Relaxed surfaces of Na6ZnO4 (P63mc)

Miller indices refer to the conventional cell with roughly a = 7.5 Å, c = 5.8 Å. A slab's termination, or an adsorbate's site, needn't be the most stable one. Unless it was free, the lattice is the bulk crystal's, which may come from another functional.

A (10-10) slab with H added as an adsorbate (1 H, 24 Na, 16 O and 4 Zn atoms, net moment 0.2 μB), relaxed in RPBE with the first 31 atoms held:
45
Lattice="6.013 0 0 0 7.7855 0 0 0 27.2797" pbc="T T F"
Na 2.393 3.893 6.187
Na 5.877 1.748 6.726
Na 5.877 6.038 6.726
O 3.679 2.182 7.101
O 3.679 5.604 7.101
Na 2.896 0 7.246
O 0.458 3.893 7.66
Zn 4.448 3.893 7.916
O 0.654 0 8.143
Na 1.991 2.396 8.767
Na 1.991 5.39 8.767
Na 4.882 1.456 9.327
Na 4.882 6.33 9.327
O 3.732 3.893 9.877
Zn 1.349 0 10.099
O 3.336 0 10.356
Na 5.993 3.893 10.516
O 0.652 1.705 11.047
O 0.652 6.081 11.047
Na 2.994 2.229 11.455
Na 2.994 5.556 11.455
Na 5.087 0 11.954
Na 2.08 0 12.826
Na 6 2.229 13.325
Na 6 5.556 13.325
O 3.659 1.705 13.733
O 3.659 6.081 13.733
Na 2.986 3.893 14.264
O 0.329 0 14.424
Zn 4.355 0 14.681
O 0.726 3.893 14.903
Na 1.927 6.316 15.432
Na 1.883 1.367 15.468
Na 4.917 2.383 15.98
Na 4.958 5.38 15.989
O 3.615 7.745 16.626
Zn 1.463 3.745 16.799
O 3.415 3.916 17.063
Na 5.747 0.104 17.638
O 0.615 2.176 17.623
O 0.577 5.65 17.787
Na 3.008 6.007 18.143
Na 2.73 1.608 18.242
Na 5.217 3.595 18.709
H 0.628 5.649 18.763

A (10-10) slab with H added as an adsorbate (1 H, 24 Na, 16 O and 4 Zn atoms, net moment 0.2 μB), relaxed in RPBE with the first 31 atoms held:
45
Lattice="6.013 0 0 0 7.7855 0 0 0 27.2797" pbc="T T F"
Na 2.393 3.893 6.187
Na 5.877 1.748 6.726
Na 5.877 6.038 6.726
O 3.679 2.182 7.101
O 3.679 5.604 7.101
Na 2.896 0 7.246
O 0.458 3.893 7.66
Zn 4.448 3.893 7.916
O 0.654 0 8.143
Na 1.991 2.396 8.767
Na 1.991 5.39 8.767
Na 4.882 1.456 9.327
Na 4.882 6.33 9.327
O 3.732 3.893 9.877
Zn 1.349 0 10.099
O 3.336 0 10.356
Na 5.993 3.893 10.516
O 0.652 1.705 11.047
O 0.652 6.081 11.047
Na 2.994 2.229 11.455
Na 2.994 5.556 11.455
Na 5.087 0 11.954
Na 2.08 0 12.826
Na 6 2.229 13.325
Na 6 5.556 13.325
O 3.659 1.705 13.733
O 3.659 6.081 13.733
Na 2.986 3.893 14.264
O 0.329 0 14.424
Zn 4.355 0 14.681
O 0.726 3.893 14.903
Na 1.88 1.407 15.522
Na 1.88 6.377 15.521
Na 4.961 2.213 16.178
Na 4.961 5.573 16.18
O 3.779 0.001 16.697
Zn 1.104 3.891 16.795
O 3.931 3.892 17.622
O 0.87 2.188 17.685
O 0.873 5.596 17.685
Na 5.992 0 17.88
H 3.002 3.903 17.915
Na 2.96 1.594 18.36
Na 2.958 6.205 18.363
Na 5.799 3.893 19.121

A (10-10) slab (24 Na, 16 O and 4 Zn atoms), relaxed in RPBE with the first 31 atoms held:
44
Lattice="6.013 0 0 0 7.7855 0 0 0 27.2797" pbc="T T F"
Na 2.393 3.893 6.187
Na 5.877 1.748 6.726
Na 5.877 6.038 6.726
O 3.679 2.182 7.101
O 3.679 5.604 7.101
Na 2.896 0 7.246
O 0.458 3.893 7.66
Zn 4.448 3.893 7.916
O 0.654 0 8.143
Na 1.991 2.396 8.767
Na 1.991 5.39 8.767
Na 4.882 1.456 9.327
Na 4.882 6.33 9.327
O 3.732 3.893 9.877
Zn 1.349 0 10.099
O 3.336 0 10.356
Na 5.993 3.893 10.516
O 0.652 1.705 11.047
O 0.652 6.081 11.047
Na 2.994 2.229 11.455
Na 2.994 5.556 11.455
Na 5.087 0 11.954
Na 2.08 0 12.826
Na 6 2.229 13.325
Na 6 5.556 13.325
O 3.659 1.705 13.733
O 3.659 6.081 13.733
Na 2.986 3.893 14.264
O 0.329 0 14.424
Zn 4.355 0 14.681
O 0.726 3.893 14.903
Na 1.874 1.455 15.454
Na 1.871 6.332 15.457
Na 4.996 2.396 16.019
Na 4.995 5.391 16.018
O 3.659 0.004 16.638
Zn 1.438 3.894 16.869
O 3.463 3.895 17.129
Na 5.902 0.001 17.544
O 0.669 2.181 17.682
O 0.67 5.603 17.686
Na 2.867 1.748 18.059
Na 2.868 6.038 18.06
Na 5.397 3.889 18.6

A (10-10) slab (24 Na, 16 O and 4 Zn atoms), relaxed in r2SCAN+rVV10:
44
Lattice="5.7869 0 0 0 7.4962 0 0 0 26.8674" pbc="T T F"
Na 2.277 3.748 7.447
Na 5.68 1.678 7.957
Na 5.68 5.818 7.957
O 3.532 2.092 8.326
O 3.532 5.404 8.326
Na 2.798 0 8.517
O 0.449 3.748 8.922
Zn 4.267 3.748 9.123
O 0.61 0 9.34
Na 1.921 2.291 9.977
Na 1.921 5.205 9.977
Na 4.709 1.416 10.465
Na 4.709 6.08 10.465
O 3.579 3.748 11.016
Zn 1.276 0 11.228
O 3.217 0 11.444
Na 0 3.748 11.609
O 0.624 1.642 12.158
O 0.624 5.854 12.158
Na 2.896 2.153 12.54
Na 2.896 5.344 12.54
Na 4.874 0 13.037
Na 1.981 0 13.83
Na 0.003 2.153 14.327
Na 0.003 5.344 14.327
O 3.517 1.642 14.71
O 3.517 5.854 14.71
Na 2.894 3.748 15.259
O 0.323 0 15.424
Zn 4.17 0 15.64
O 0.686 3.748 15.851
Na 1.816 1.416 16.402
Na 1.816 6.08 16.402
Na 4.815 2.291 16.891
Na 4.815 5.205 16.891
O 3.503 0 17.527
Zn 1.373 3.748 17.745
O 3.343 3.748 17.945
Na 5.692 0 18.35
O 0.638 2.092 18.541
O 0.638 5.404 18.541
Na 2.786 1.678 18.911
Na 2.786 5.818 18.911
Na 5.17 3.748 19.421

A (21-30) slab (60 Na, 40 O and 10 Zn atoms), relaxed in r2SCAN+rVV10:
110
Lattice="5.7869 0 0 0 19.8332 0 0 0 29.2081" pbc="T T F"
Na 5.659 13.939 7.479
Na 2.264 16.087 7.718
Na 2.767 12.137 7.819
O 3.519 14.226 8.02
O 0.622 12.06 8.417
Na 5.152 10.215 8.833
Na 5.67 17.901 8.875
O 0.44 15.642 9.112
O 3.524 17.377 9.093
Zn 4.265 15.547 9.291
Na 1.876 13.939 9.64
Na 4.772 12.925 9.829
Na 2.798 19.311 9.943
Na 5.68 1.256 9.978
O 3.332 11.154 9.974
Zn 1.372 11.302 10.083
Na 2.268 3.389 10.169
O 3.529 1.526 10.457
Na 2.782 8.944 10.577
O 0.631 9.532 10.579
Na 1.92 16.671 10.585
O 0.611 19.045 10.732
O 3.594 14.932 11.099
Na 5.683 5.201 11.305
Na 4.715 17.324 11.328
O 3.532 4.668 11.532
O 0.703 12.558 11.534
O 0.447 2.901 11.574
Zn 4.263 2.841 11.743
Na 4.814 10.748 11.713
Na 0.009 14.742 11.683
Na 2.896 12.974 12.034
Na 1.923 1.177 12.082
Na 4.712 0.183 12.253
Na 5.722 8.244 12.276
Zn 1.282 18.429 12.516
Na 2.829 6.496 12.619
Na 1.851 10.452 12.61
O 3.223 18.354 12.722
O 3.472 8.693 12.761
O 0.632 16.57 12.862
Na 1.918 3.945 13.035
Na 2.907 15.972 13.056
O 0.579 6.26 13.226
O 3.581 2.22 13.54
Na 0.003 12.343 13.723
Na 4.74 4.585 13.761
O 3.517 11.767 13.846
O 0.631 19.681 13.932
Na 0.001 2.017 14.1
O 0.301 9.895 14.189
Zn 4.138 9.911 14.196
Na 4.883 17.838 14.227
Na 2.906 0.202 14.452
Na 1.869 8.24 14.516
Na 4.762 7.343 14.692
Na 0.013 15.381 14.756
Zn 1.244 5.673 15.012
O 3.195 5.689 15.019
Na 1.99 17.579 14.981
Na 2.895 13.566 15.108
O 3.524 15.736 15.277
O 0.624 3.816 15.362
Na 1.847 10.999 15.447
Na 2.896 3.24 15.486
O 0.687 13.363 15.668
O 3.473 9.323 15.982
Na 4.812 11.638 16.173
Na 0.013 19.444 16.152
O 3.526 18.846 16.346
O 0.579 6.89 16.448
O 0.33 17.063 16.486
Na 4.745 5.131 16.598
Na 5.722 9.087 16.589
Zn 4.175 16.987 16.692
Na 2.828 7.339 16.932
Na 1.819 15.4 16.955
Na 4.816 14.406 17.126
Na 0.002 2.609 17.174
Na 2.902 0.841 17.525
Na 1.921 4.835 17.495
Zn 1.369 12.743 17.465
O 3.34 12.682 17.634
O 3.596 3.025 17.674
O 0.638 10.915 17.676
Na 2.789 10.383 17.903
Na 1.821 18.092 17.88
O 0.701 0.651 18.109
O 3.505 16.371 18.476
O 3.525 6.052 18.629
Na 5.675 6.639 18.631
Na 4.813 18.746 18.623
O 0.636 14.058 18.751
Na 5.162 12.195 19.039
Zn 4.265 4.281 19.125
O 0.438 4.429 19.234
Na 2.787 14.327 19.23
Na 5.692 16.105 19.265
Na 1.879 2.658 19.379
Na 4.77 1.644 19.568
Zn 1.372 0.036 19.917
O 0.63 18.04 20.115
O 3.333 19.774 20.096
Na 2.776 17.516 20.333
Na 2.259 5.368 20.375
O 3.516 3.523 20.791
O 0.625 1.357 21.188
Na 5.661 3.447 21.389
Na 5.157 19.33 21.49
Na 2.766 1.644 21.729

A (11-20) slab (36 Na, 24 O and 6 Zn atoms), relaxed in r2SCAN+rVV10:
66
Lattice="5.7869 0 0 0 12.9839 0 0 0 26.6184" pbc="T T F"
Na 2.766 5.575 7.47
Na 5.66 7.409 7.47
O 0.623 5.389 8.05
O 3.517 7.594 8.05
Na 5.155 3.496 8.107
Na 2.262 9.487 8.107
O 3.333 4.203 9.404
O 0.439 8.781 9.404
Zn 1.372 4.327 9.542
Zn 4.265 8.657 9.542
Na 2.783 1.913 9.573
Na 4.772 5.975 9.59
Na 1.878 7.009 9.59
Na 5.677 11.071 9.573
O 0.633 2.493 9.693
O 3.526 10.491 9.693
Na 4.814 3.469 11.034
Na 1.92 9.515 11.034
Na 5.726 0.896 11.109
Na 2.832 12.087 11.109
O 0.702 5.283 11.204
O 3.596 7.7 11.204
O 3.474 1.238 11.668
O 0.58 11.746 11.668
Na 2.903 5.59 11.755
Na 0.01 7.394 11.755
Na 1.854 2.998 11.859
Na 4.747 9.986 11.859
Na 1.867 0.463 13.309
O 0.304 2.153 13.309
Zn 4.139 2.158 13.309
O 3.521 4.051 13.309
Na 0.008 4.637 13.309
Na 2.902 8.347 13.309
O 0.627 8.933 13.309
Zn 1.245 10.826 13.309
O 3.198 10.831 13.309
Na 4.761 12.521 13.309
Na 1.854 2.998 14.759
Na 4.747 9.986 14.759
Na 2.903 5.59 14.863
Na 0.01 7.394 14.863
O 3.474 1.238 14.951
O 0.58 11.746 14.951
O 0.702 5.283 15.415
O 3.596 7.7 15.415
Na 5.726 0.896 15.509
Na 2.832 12.087 15.509
Na 4.814 3.469 15.584
Na 1.92 9.515 15.584
O 0.633 2.493 16.926
O 3.526 10.491 16.926
Na 2.783 1.913 17.046
Na 4.772 5.975 17.029
Na 1.878 7.009 17.029
Na 5.677 11.071 17.046
Zn 1.372 4.327 17.076
Zn 4.265 8.657 17.076
O 3.333 4.203 17.214
O 0.439 8.781 17.214
Na 5.155 3.496 18.512
Na 2.262 9.487 18.512
O 0.623 5.389 18.569
O 3.517 7.594 18.569
Na 2.766 5.575 19.148
Na 5.66 7.409 19.148

A (10-10) slab (36 Na, 24 O and 6 Zn atoms), relaxed in r2SCAN+rVV10 with the first 28 atoms held:
66
Lattice="5.7869 0 0 0 7.4962 0 0 0 33.3593" pbc="T T F"
Na 2.9 2.151 12.512
Na 2.9 5.345 12.512
Na 4.813 0 12.965
Na 1.92 0 13.902
Na 0.007 2.151 14.356
Na 0.007 5.345 14.356
O 3.53 1.629 14.657
O 3.53 5.868 14.657
Na 2.9 3.748 15.278
O 0.357 0 15.598
Zn 4.182 0 15.598
O 0.636 3.748 15.881
Na 1.92 1.469 16.446
Na 1.92 6.028 16.446
Na 4.813 2.28 16.914
Na 4.813 5.217 16.914
O 3.53 0 17.478
Zn 1.288 3.748 17.762
O 3.25 3.748 17.762
Na 0.007 0 18.082
O 0.636 2.12 18.702
O 0.636 5.377 18.702
Na 2.9 1.597 19.004
Na 2.9 5.899 19.004
Na 4.813 3.748 19.457
Na 1.92 3.748 20.394
Na 0.007 1.597 20.848
Na 0.007 5.899 20.848
Na 2.291 3.748 7.427
Na 5.692 1.674 7.935
Na 5.692 5.822 7.935
O 3.546 2.094 8.306
O 3.546 5.402 8.306
Na 2.819 0 8.548
O 0.462 3.748 8.913
Zn 4.278 3.748 9.102
O 0.61 0 9.339
Na 1.938 2.283 9.956
Na 1.938 5.213 9.956
Na 4.731 1.427 10.435
Na 4.731 6.069 10.435
O 3.588 3.748 10.997
Zn 1.274 0 11.236
O 3.216 0 11.351
Na 0.003 3.748 11.62
O 0.62 1.633 12.181
O 0.62 5.863 12.181
O 3.514 2.115 21.178
O 3.514 5.381 21.178
Na 2.897 0 21.739
O 0.323 3.748 22.008
Zn 4.167 3.748 22.123
O 0.694 0 22.363
Na 1.838 2.321 22.924
Na 1.838 5.175 22.924
Na 4.831 1.465 23.403
Na 4.831 6.031 23.403
O 3.503 3.748 24.02
Zn 1.385 0 24.257
O 3.355 0 24.446
Na 5.713 3.748 24.812
O 0.652 1.654 25.054
O 0.652 5.842 25.054
Na 2.799 2.074 25.424
Na 2.799 5.422 25.424
Na 5.184 0 25.932
